Relaxed structures from a DFT study of CH3C adsorbed on Al-terminated RuAl(100)

They can include metastable forms and reference structures, such as a clean host or a free molecule. Learned potentials proposed many of the starting structures, and made any amorphous part.

A slab (Al48C2H3Ru36), relaxed in rev-vdW-DF2 with the first 48 atoms held:
89
Lattice="10.7907 0 0 -4.1503 9.9606 0 0 0 25" pbc="T T F"
Al 0 0 6
Al 4.15 0.83 6
Al 8.3 1.66 6
Al 1.66 2.49 6
Al 5.81 3.32 6
Al -0.83 4.15 6
Al 3.32 4.98 6
Al 7.471 5.81 6
Al 0.83 6.64 6
Al 4.98 7.471 6
Al -1.66 8.3 6
Al 2.49 9.131 6
Ru 2.075 0.415 7.496
Ru 6.225 1.245 7.496
Ru -0.415 2.075 7.496
Ru 3.735 2.905 7.496
Ru 7.886 3.735 7.496
Ru 1.245 4.565 7.496
Ru 5.395 5.395 7.496
Ru -1.245 6.225 7.496
Ru 2.905 7.056 7.496
Ru 7.055 7.886 7.496
Ru 0.415 8.716 7.496
Ru 4.565 9.546 7.496
Al 0 0 8.993
Al 4.15 0.83 8.993
Al 8.3 1.66 8.993
Al 1.66 2.49 8.993
Al 5.81 3.32 8.993
Al -0.83 4.15 8.993
Al 3.32 4.98 8.993
Al 7.471 5.81 8.993
Al 0.83 6.64 8.993
Al 4.98 7.471 8.993
Al -1.66 8.3 8.993
Al 2.49 9.131 8.993
Ru 2.075 0.415 10.489
Ru 6.225 1.245 10.489
Ru -0.415 2.075 10.489
Ru 3.735 2.905 10.489
Ru 7.886 3.735 10.489
Ru 1.245 4.565 10.489
Ru 5.395 5.395 10.489
Ru -1.245 6.225 10.489
Ru 2.905 7.056 10.489
Ru 7.055 7.886 10.489
Ru 0.415 8.716 10.489
Ru 4.565 9.546 10.489
Al 4.144 0.828 11.975
Al 8.283 1.666 11.964
Al 1.675 2.488 11.985
Al 5.822 3.32 11.98
Al -0.838 4.163 11.985
Al 3.316 4.979 11.965
Al 7.471 5.804 11.975
Al 0.831 6.636 11.965
Al 4.98 7.469 11.967
Al -1.664 8.311 11.98
Al 2.489 9.129 11.967
Al -4.139 9.947 11.964
Ru -0.415 2.075 13.436
Ru 6.23 1.242 13.532
Ru 3.727 2.903 13.536
Ru 1.24 4.558 13.491
Ru 5.401 5.396 13.518
Ru -1.244 6.217 13.536
Ru 2.905 7.056 13.548
Ru 7.051 7.889 13.532
Ru 0.414 8.721 13.518
Ru 4.564 9.543 13.516
Ru 2.068 0.44 13.58
Ru 7.912 3.738 13.58
Al 10.774 0.033 14.783
Al 4.155 0.838 14.805
Al 8.337 1.657 14.783
Al 5.803 3.321 14.789
Al 3.311 4.964 14.769
Al 7.476 5.818 14.805
Al 0.819 6.626 14.769
Al 4.981 7.468 14.796
Al -1.656 8.294 14.789
Al 2.488 9.131 14.796
Al 1.615 2.511 14.965
Al -0.793 4.117 14.965
C 0.918 4.074 15.929
C 1.463 4.889 17.084
H 2.581 4.968 17.135
H 1.108 5.951 17.137
H 1.162 4.434 18.045

A slab (Al48C2H3Ru36), relaxed in rev-vdW-DF2 with the first 48 atoms held:
89
Lattice="10.7907 0 0 -4.1503 9.9606 0 0 0 25" pbc="T T F"
Al 0 0 6
Al 4.15 0.83 6
Al 8.3 1.66 6
Al 1.66 2.49 6
Al 5.81 3.32 6
Al -0.83 4.15 6
Al 3.32 4.98 6
Al 7.471 5.81 6
Al 0.83 6.64 6
Al 4.98 7.471 6
Al -1.66 8.3 6
Al 2.49 9.131 6
Ru 2.075 0.415 7.496
Ru 6.225 1.245 7.496
Ru -0.415 2.075 7.496
Ru 3.735 2.905 7.496
Ru 7.886 3.735 7.496
Ru 1.245 4.565 7.496
Ru 5.395 5.395 7.496
Ru -1.245 6.225 7.496
Ru 2.905 7.056 7.496
Ru 7.055 7.886 7.496
Ru 0.415 8.716 7.496
Ru 4.565 9.546 7.496
Al 0 0 8.993
Al 4.15 0.83 8.993
Al 8.3 1.66 8.993
Al 1.66 2.49 8.993
Al 5.81 3.32 8.993
Al -0.83 4.15 8.993
Al 3.32 4.98 8.993
Al 7.471 5.81 8.993
Al 0.83 6.64 8.993
Al 4.98 7.471 8.993
Al -1.66 8.3 8.993
Al 2.49 9.131 8.993
Ru 2.075 0.415 10.489
Ru 6.225 1.245 10.489
Ru -0.415 2.075 10.489
Ru 3.735 2.905 10.489
Ru 7.886 3.735 10.489
Ru 1.245 4.565 10.489
Ru 5.395 5.395 10.489
Ru -1.245 6.225 10.489
Ru 2.905 7.056 10.489
Ru 7.055 7.886 10.489
Ru 0.415 8.716 10.489
Ru 4.565 9.546 10.489
Al 0.005 -0.001 11.97
Al 4.138 0.827 11.984
Al 8.317 1.665 11.965
Al 1.665 2.493 11.966
Al 5.809 3.333 11.985
Al -0.843 4.148 11.977
Al 3.319 4.975 11.966
Al 7.471 5.804 11.974
Al 0.827 6.653 11.977
Al 4.983 7.466 11.97
Al -1.654 8.302 11.974
Al 2.492 9.113 11.965
Ru 6.231 1.242 13.439
Ru 2.09 0.421 13.535
Ru -0.419 2.074 13.522
Ru 3.74 2.902 13.499
Ru 1.238 4.57 13.546
Ru 5.396 5.379 13.535
Ru -1.249 6.228 13.528
Ru 2.905 7.06 13.522
Ru 7.057 7.885 13.523
Ru 4.576 9.538 13.537
Ru 7.859 3.725 13.571
Ru 0.414 8.744 13.57
Al 0.022 0.007 14.792
Al 8.273 1.646 14.783
Al 1.669 2.482 14.771
Al -0.839 4.146 14.793
Al 3.331 4.974 14.771
Al 7.461 5.813 14.801
Al 0.83 6.65 14.793
Al 4.982 7.447 14.792
Al -1.666 8.308 14.801
Al 2.492 9.161 14.783
Al 4.184 0.862 14.965
Al 5.794 3.277 14.966
C 4.237 2.571 15.929
H 2.355 2.757 17.124
C 3.417 3.115 17.078
H 3.335 4.233 17.126
H 3.863 2.818 18.044

A slab (Al48C2H3Ru36), relaxed in rev-vdW-DF2 with the first 48 atoms held:
89
Lattice="10.7907 0 0 -4.1503 9.9606 0 0 0 25" pbc="T T F"
Al 0 0 6
Al 4.15 0.83 6
Al 8.3 1.66 6
Al 1.66 2.49 6
Al 5.81 3.32 6
Al -0.83 4.15 6
Al 3.32 4.98 6
Al 7.471 5.81 6
Al 0.83 6.64 6
Al 4.98 7.471 6
Al -1.66 8.3 6
Al 2.49 9.131 6
Ru 2.075 0.415 7.496
Ru 6.225 1.245 7.496
Ru -0.415 2.075 7.496
Ru 3.735 2.905 7.496
Ru 7.886 3.735 7.496
Ru 1.245 4.565 7.496
Ru 5.395 5.395 7.496
Ru -1.245 6.225 7.496
Ru 2.905 7.056 7.496
Ru 7.055 7.886 7.496
Ru 0.415 8.716 7.496
Ru 4.565 9.546 7.496
Al 0 0 8.993
Al 4.15 0.83 8.993
Al 8.3 1.66 8.993
Al 1.66 2.49 8.993
Al 5.81 3.32 8.993
Al -0.83 4.15 8.993
Al 3.32 4.98 8.993
Al 7.471 5.81 8.993
Al 0.83 6.64 8.993
Al 4.98 7.471 8.993
Al -1.66 8.3 8.993
Al 2.49 9.131 8.993
Ru 2.075 0.415 10.489
Ru 6.225 1.245 10.489
Ru -0.415 2.075 10.489
Ru 3.735 2.905 10.489
Ru 7.886 3.735 10.489
Ru 1.245 4.565 10.489
Ru 5.395 5.395 10.489
Ru -1.245 6.225 10.489
Ru 2.905 7.056 10.489
Ru 7.055 7.886 10.489
Ru 0.415 8.716 10.489
Ru 4.565 9.546 10.489
Al 0.011 0 11.98
Al 4.142 0.843 11.985
Al 8.296 1.659 11.965
Al 1.661 2.484 11.975
Al 5.811 3.316 11.965
Al -0.831 4.149 11.966
Al 3.316 4.991 11.98
Al 7.469 5.809 11.966
Al 0.842 6.627 11.964
Al 4.974 7.469 11.975
Al -1.677 8.306 11.964
Al 2.505 9.128 11.985
Ru 0.415 8.715 13.437
Ru 6.221 1.238 13.491
Ru -0.409 2.076 13.517
Ru 3.736 2.897 13.536
Ru 7.886 3.736 13.548
Ru 1.241 4.569 13.532
Ru 5.394 5.401 13.518
Ru -1.247 6.223 13.515
Ru 7.06 7.883 13.532
Ru 4.557 9.543 13.536
Ru 2.101 0.418 13.58
Ru 2.898 7.081 13.58
Al 10.783 0.001 14.789
Al 8.292 1.644 14.768
Al 1.666 2.498 14.805
Al 5.799 3.306 14.769
Al -0.829 4.148 14.796
Al 3.324 4.973 14.789
Al 7.468 5.81 14.796
Al 0.813 6.673 14.783
Al 4.986 7.479 14.805
Al -1.623 8.297 14.783
Al 4.187 0.797 14.965
Al 2.445 9.152 14.966
C 5.897 0.754 15.93
C 6.44 1.571 17.084
H 7.558 1.652 17.135
H 6.084 2.633 17.134
H 6.139 1.119 18.045

A slab (Al48C2H3Ru36), relaxed in rev-vdW-DF2 with the first 48 atoms held:
89
Lattice="10.7907 0 0 -4.1503 9.9606 0 0 0 25" pbc="T T F"
Al 0 0 6
Al 4.15 0.83 6
Al 8.3 1.66 6
Al 1.66 2.49 6
Al 5.81 3.32 6
Al -0.83 4.15 6
Al 3.32 4.98 6
Al 7.471 5.81 6
Al 0.83 6.64 6
Al 4.98 7.471 6
Al -1.66 8.3 6
Al 2.49 9.131 6
Ru 2.075 0.415 7.496
Ru 6.225 1.245 7.496
Ru -0.415 2.075 7.496
Ru 3.735 2.905 7.496
Ru 7.886 3.735 7.496
Ru 1.245 4.565 7.496
Ru 5.395 5.395 7.496
Ru -1.245 6.225 7.496
Ru 2.905 7.056 7.496
Ru 7.055 7.886 7.496
Ru 0.415 8.716 7.496
Ru 4.565 9.546 7.496
Al 0 0 8.993
Al 4.15 0.83 8.993
Al 8.3 1.66 8.993
Al 1.66 2.49 8.993
Al 5.81 3.32 8.993
Al -0.83 4.15 8.993
Al 3.32 4.98 8.993
Al 7.471 5.81 8.993
Al 0.83 6.64 8.993
Al 4.98 7.471 8.993
Al -1.66 8.3 8.993
Al 2.49 9.131 8.993
Ru 2.075 0.415 10.489
Ru 6.225 1.245 10.489
Ru -0.415 2.075 10.489
Ru 3.735 2.905 10.489
Ru 7.886 3.735 10.489
Ru 1.245 4.565 10.489
Ru 5.395 5.395 10.489
Ru -1.245 6.225 10.489
Ru 2.905 7.056 10.489
Ru 7.055 7.886 10.489
Ru 0.415 8.716 10.489
Ru 4.565 9.546 10.489
Al 4.162 0.83 11.98
Al 8.293 1.673 11.985
Al 1.655 2.489 11.965
Al 5.811 3.314 11.975
Al -0.83 4.146 11.965
Al 3.32 4.979 11.967
Al 7.466 5.821 11.98
Al 0.829 6.639 11.966
Al 4.992 7.457 11.964
Al -1.666 8.299 11.975
Al 2.473 9.136 11.964
Al -4.136 9.958 11.985
Ru 4.565 9.546 13.436
Ru 2.067 0.413 13.536
Ru -0.42 2.068 13.491
Ru 3.741 2.906 13.518
Ru 7.887 3.727 13.536
Ru 1.245 4.566 13.548
Ru 5.391 5.399 13.532
Ru -1.246 6.231 13.517
Ru 2.904 7.053 13.515
Ru 0.42 8.713 13.532
Ru 6.252 1.248 13.58
Ru 7.048 7.911 13.58
Al 4.142 0.831 14.789
Al 1.651 2.474 14.769
Al 5.816 3.328 14.805
Al -0.841 4.136 14.769
Al 3.321 4.978 14.796
Al 7.474 5.803 14.789
Al 0.828 6.64 14.796
Al 4.963 7.503 14.783
Al -1.655 8.309 14.805
Al 2.527 9.127 14.783
Al 10.746 0.021 14.965
Al 8.337 1.627 14.966
C 10.049 1.584 15.929
C -0.196 2.4 17.081
H 0.922 2.479 17.13
H -0.549 3.463 17.133
H -0.495 1.949 18.044
